Relaxed structures: Cmcm Ta3N5(001) on R-3m CdCl2(0001)

4 cells of Ta3N5(001) on 6 of CdCl2(0001), with [100] along [1-210]; the film is strained by −0.9% and −2.6% in the plane and +1.4% along its normal. The learned potential PET-MAD placed the film on the substrate, for up to three pairs of terminations. DFT then relaxed up to 6 Å on each side of the interface, with the rest of the substrate held and the rest of the film rigid, and the same atoms of each slab alone.

The interface (24 Cd, 48 Cl, 100 N and 60 Ta atoms), relaxed in r2SCAN+rVV10:
232
Lattice="3.8401 0 0 0 19.9539 0 0 0 61.44" pbc="T T F"
Cl 1.917 1.107 6.897
Cl 3.837 4.432 6.897
Cl 1.917 7.758 6.897
Cl 3.837 11.084 6.897
Cl 1.917 14.409 6.897
Cl 3.837 17.735 6.897
Cd 3.838 -0.001 8.34
Cd 1.918 3.325 8.34
Cd 3.838 6.651 8.34
Cd 1.918 9.976 8.34
Cd 3.838 13.302 8.34
Cd 1.918 16.627 8.34
Cl 3.838 2.217 9.776
Cl 1.918 5.542 9.776
Cl 3.838 8.868 9.776
Cl 1.918 12.194 9.776
Cl 3.838 15.519 9.776
Cl 1.918 18.845 9.776
Cl 0 0 12.738
Cl 1.92 3.326 12.738
Cl 0 6.651 12.738
Cl 1.92 9.977 12.738
Cl 0 13.303 12.738
Cl 1.92 16.628 12.738
Cd 0 2.217 14.177
Cd 1.92 5.543 14.177
Cd 0 8.868 14.177
Cd 1.92 12.194 14.177
Cd 0 15.52 14.177
Cd 1.92 18.845 14.177
Cl 1.92 1.109 15.617
Cl 0 4.434 15.617
Cl 1.92 7.76 15.617
Cl 0 11.086 15.617
Cl 1.92 14.411 15.617
Cl 0 17.737 15.617
Cl 0 2.217 18.53
Cl 1.92 5.543 18.53
Cl 0 8.868 18.53
Cl 1.92 12.194 18.53
Cl 0 15.52 18.53
Cl 1.92 18.845 18.53
Cd 1.92 1.109 19.969
Cd 0 4.434 19.969
Cd 1.92 7.76 19.969
Cd 0 11.086 19.969
Cd 1.92 14.411 19.969
Cd 0 17.737 19.969
Cl 0 0 21.409
Cl 1.92 3.326 21.409
Cl 0 6.651 21.409
Cl 1.92 9.977 21.409
Cl 0 13.303 21.409
Cl 1.92 16.628 21.409
Cl 0.293 4.463 24.34
Cl 2.16 7.867 24.266
Cl 1.678 14.438 24.339
Cl 3.649 17.843 24.266
Cl 2.012 1.163 24.394
Cl 3.798 11.14 24.394
Cd 0.32 6.754 25.647
Cd 1.651 16.73 25.645
Cd 2.215 3.379 25.785
Cd 3.598 13.355 25.784
Cd 3.797 0.041 25.87
Cd 2.014 10.018 25.869
Cl 2.364 5.663 27.134
Cl 3.449 15.64 27.133
Cl 0.328 2.301 27.247
Cl 0.181 8.86 27.212
Cl 1.645 12.277 27.247
Cl 1.79 18.837 27.211
N 2.895 0.644 29.741
N 2.928 10.621 29.741
N 0.912 5.607 29.792
N 1.07 15.584 29.791
Ta 0.981 1.183 29.974
Ta 2.84 6.144 29.973
Ta 1.001 11.161 29.974
Ta 2.982 16.121 29.973
N 2.851 7.922 30.392
N 2.971 17.899 30.391
N 0.994 2.936 30.458
N 0.989 12.914 30.459
Ta 0.941 4.438 31.642
Ta 2.914 9.399 31.609
Ta 1.041 14.415 31.642
Ta 2.909 19.376 31.609
N 0.985 0.184 31.677
N 2.862 5.194 31.702
N 0.998 10.161 31.677
N 2.961 15.171 31.702
N 0.969 3.045 33.116
N 2.917 8.033 33.102
N 1.016 13.022 33.116
N 2.909 18.01 33.102
N 2.907 0.666 33.516
N 0.973 5.66 33.53
N 2.916 10.643 33.516
N 1.01 15.637 33.53
Ta 0.986 1.216 33.735
Ta 2.896 6.208 33.739
Ta 0.996 11.193 33.735
Ta 2.927 16.185 33.739
Ta 0.992 3.927 34.944
Ta 2.912 8.915 34.944
Ta 0.992 13.904 34.944
Ta 2.912 18.892 34.944
N 2.912 4.487 35.1
N 0.992 9.475 35.1
N 2.912 14.464 35.1
N 0.992 19.452 35.1
N 0.988 2.109 35.568
N 2.908 7.097 35.568
N 0.988 12.086 35.568
N 2.908 17.074 35.568
Ta 0.993 0.6 36.931
N 0.992 4.924 36.929
Ta 2.913 5.588 36.931
N 2.912 9.912 36.929
Ta 0.993 10.577 36.931
N 0.992 14.901 36.929
Ta 2.913 15.565 36.931
N 2.912 19.89 36.929
N 0.991 2.111 38.291
N 2.911 7.099 38.291
N 0.991 12.088 38.291
N 2.911 17.076 38.291
N 2.912 4.487 38.757
N 0.992 9.476 38.757
N 2.912 14.465 38.757
N 0.992 19.453 38.757
Ta 0.992 3.926 38.911
Ta 2.913 8.914 38.911
Ta 0.992 13.903 38.911
Ta 2.913 18.891 38.911
Ta 0.99 1.238 40.157
Ta 2.91 6.227 40.157
Ta 0.99 11.215 40.157
Ta 2.91 16.203 40.157
N 2.911 0.679 40.305
N 0.991 5.667 40.305
N 2.911 10.656 40.305
N 0.991 15.644 40.305
N 0.993 3.057 40.773
N 2.913 8.046 40.773
N 0.993 13.034 40.773
N 2.913 18.023 40.773
N 0.991 0.239 42.134
Ta 0.99 4.565 42.133
N 2.911 5.228 42.134
Ta 2.91 9.553 42.133
N 0.991 10.216 42.134
Ta 0.99 14.542 42.133
N 2.911 15.205 42.134
Ta 2.91 19.53 42.133
N 0.99 3.054 43.493
N 2.91 8.042 43.493
N 0.99 13.031 43.493
N 2.91 18.019 43.493
N 2.911 0.676 43.967
N 0.991 5.665 43.967
N 2.911 10.653 43.967
N 0.991 15.642 43.967
Ta 0.99 1.238 44.116
Ta 2.91 6.227 44.116
Ta 0.99 11.215 44.116
Ta 2.91 16.204 44.116
Ta 0.992 3.927 45.355
Ta 2.912 8.915 45.355
Ta 0.992 13.904 45.355
Ta 2.912 18.892 45.355
N 2.912 4.487 45.511
N 0.992 9.475 45.511
N 2.912 14.464 45.511
N 0.992 19.452 45.511
N 0.988 2.109 45.979
N 2.908 7.097 45.979
N 0.988 12.086 45.979
N 2.908 17.074 45.979
Ta 0.993 0.6 47.342
N 0.992 4.924 47.34
Ta 2.913 5.588 47.342
N 2.912 9.912 47.34
Ta 0.993 10.577 47.342
N 0.992 14.901 47.34
Ta 2.913 15.565 47.342
N 2.912 19.89 47.34
N 0.991 2.111 48.702
N 2.911 7.099 48.702
N 0.991 12.088 48.702
N 2.911 17.076 48.702
N 2.912 4.487 49.168
N 0.992 9.476 49.168
N 2.912 14.465 49.168
N 0.992 19.453 49.168
Ta 0.992 3.926 49.322
Ta 2.913 8.914 49.322
Ta 0.992 13.903 49.322
Ta 2.913 18.891 49.322
Ta 0.991 1.224 50.547
Ta 2.911 6.213 50.547
Ta 0.991 11.201 50.547
Ta 2.911 16.19 50.547
N 2.91 0.658 50.743
N 0.99 5.647 50.743
N 2.91 10.636 50.743
N 0.99 15.624 50.743
N 0.993 3.046 51.159
N 2.913 8.034 51.159
N 0.993 13.023 51.159
N 2.913 18.011 51.159
N 0.992 0.175 52.578
N 2.912 5.164 52.578
N 0.992 10.152 52.578
N 2.912 15.141 52.578
Ta 0.992 4.422 52.669
Ta 2.912 9.411 52.669
Ta 0.992 14.399 52.669
Ta 2.912 19.388 52.669
N 0.992 2.907 53.814
N 2.912 7.896 53.814
N 0.992 12.884 53.814
N 2.912 17.873 53.814
Ta 0.993 1.151 54.288
Ta 2.913 6.14 54.288
Ta 0.993 11.128 54.288
Ta 2.913 16.117 54.288
N 2.912 0.618 54.568
N 0.992 5.607 54.568
N 2.912 10.595 54.568
N 0.992 15.584 54.568

The strained slab of Cmcm Ta3N5(001) alone (100 N and 60 Ta atoms), relaxed in r2SCAN+rVV10:
160
Lattice="3.8401 0 0 0 19.9539 0 0 0 38.4" pbc="T T F"
N 2.913 0.636 6.784
N 0.993 5.625 6.784
N 2.913 10.613 6.784
N 0.993 15.602 6.784
Ta 0.992 1.148 7.039
Ta 2.913 6.137 7.039
Ta 0.992 11.125 7.039
Ta 2.913 16.114 7.039
N 0.992 2.924 7.485
N 2.913 7.912 7.485
N 0.992 12.901 7.485
N 2.913 17.89 7.485
N 0.993 0.178 8.742
Ta 0.993 4.394 8.681
N 2.913 5.167 8.742
Ta 2.913 9.382 8.681
N 0.993 10.155 8.742
Ta 0.993 14.37 8.681
N 2.913 15.144 8.742
Ta 2.913 19.359 8.681
N 0.994 3.041 10.178
N 2.914 8.03 10.178
N 0.994 13.018 10.178
N 2.914 18.007 10.178
N 2.913 0.668 10.588
N 0.993 5.656 10.588
N 2.913 10.645 10.588
N 0.993 15.633 10.588
Ta 0.992 1.211 10.803
Ta 2.913 6.2 10.803
Ta 0.992 11.188 10.803
Ta 2.913 16.177 10.803
Ta 0.994 3.925 12.009
Ta 2.914 8.913 12.009
Ta 0.994 13.902 12.009
Ta 2.914 18.89 12.009
N 2.913 4.485 12.165
N 0.993 9.473 12.165
N 2.913 14.462 12.165
N 0.993 19.45 12.165
N 0.99 2.107 12.634
N 2.91 7.095 12.634
N 0.99 12.083 12.634
N 2.91 17.072 12.634
Ta 0.994 0.597 13.997
N 0.993 4.922 13.994
Ta 2.914 5.586 13.997
N 2.913 9.91 13.994
Ta 0.994 10.574 13.997
N 0.993 14.899 13.994
Ta 2.914 15.563 13.997
N 2.913 19.887 13.994
N 0.993 2.108 15.357
N 2.913 7.097 15.357
N 0.993 12.085 15.357
N 2.913 17.074 15.357
N 2.913 4.485 15.823
N 0.993 9.474 15.823
N 2.913 14.462 15.823
N 0.993 19.451 15.823
Ta 0.994 3.924 15.977
Ta 2.914 8.912 15.977
Ta 0.994 13.901 15.977
Ta 2.914 18.889 15.977
Ta 0.992 1.236 17.223
Ta 2.912 6.224 17.223
Ta 0.992 11.213 17.223
Ta 2.912 16.201 17.223
N 2.912 0.676 17.371
N 0.992 5.665 17.371
N 2.912 10.653 17.371
N 0.992 15.642 17.371
N 0.995 3.055 17.838
N 2.915 8.043 17.838
N 0.995 13.032 17.838
N 2.915 18.02 17.838
N 0.992 0.237 19.2
Ta 0.992 4.563 19.198
N 2.912 5.226 19.2
Ta 2.912 9.551 19.198
N 0.992 10.214 19.2
Ta 0.992 14.54 19.198
N 2.912 15.203 19.2
Ta 2.912 19.528 19.198
N 0.992 3.051 20.559
N 2.912 8.04 20.559
N 0.992 13.028 20.559
N 2.912 18.017 20.559
N 2.912 0.674 21.032
N 0.992 5.662 21.032
N 2.912 10.651 21.032
N 0.992 15.639 21.032
Ta 0.992 1.236 21.182
Ta 2.912 6.224 21.182
Ta 0.992 11.213 21.182
Ta 2.912 16.201 21.182
Ta 0.994 3.925 22.42
Ta 2.914 8.913 22.42
Ta 0.994 13.902 22.42
Ta 2.914 18.89 22.42
N 2.913 4.485 22.576
N 0.993 9.473 22.576
N 2.913 14.462 22.576
N 0.993 19.45 22.576
N 0.99 2.107 23.045
N 2.91 7.095 23.045
N 0.99 12.083 23.045
N 2.91 17.072 23.045
Ta 0.994 0.597 24.408
N 0.993 4.922 24.405
Ta 2.914 5.586 24.408
N 2.913 9.91 24.405
Ta 0.994 10.574 24.408
N 0.993 14.899 24.405
Ta 2.914 15.563 24.408
N 2.913 19.887 24.405
N 0.993 2.108 25.768
N 2.913 7.097 25.768
N 0.993 12.085 25.768
N 2.913 17.074 25.768
N 2.913 4.485 26.234
N 0.993 9.474 26.234
N 2.913 14.462 26.234
N 0.993 19.451 26.234
Ta 0.994 3.924 26.388
Ta 2.914 8.912 26.388
Ta 0.994 13.901 26.388
Ta 2.914 18.889 26.388
Ta 0.992 1.222 27.612
Ta 2.912 6.211 27.612
Ta 0.992 11.199 27.612
Ta 2.912 16.188 27.612
N 2.912 0.656 27.808
N 0.992 5.645 27.808
N 2.912 10.633 27.808
N 0.992 15.622 27.808
N 0.994 3.043 28.225
N 2.914 8.032 28.225
N 0.994 13.02 28.225
N 2.914 18.009 28.225
N 0.994 0.173 29.644
N 2.913 5.162 29.644
N 0.994 10.15 29.644
N 2.913 15.139 29.644
Ta 0.993 4.42 29.735
Ta 2.913 9.409 29.735
Ta 0.993 14.397 29.735
Ta 2.913 19.386 29.735
N 0.994 2.905 30.88
N 2.914 7.894 30.88
N 0.994 12.882 30.88
N 2.914 17.871 30.88
Ta 0.994 1.149 31.354
Ta 2.914 6.137 31.354
Ta 0.994 11.126 31.354
Ta 2.914 16.114 31.354
N 2.913 0.616 31.634
N 0.993 5.604 31.634
N 2.913 10.593 31.634
N 0.993 15.581 31.634
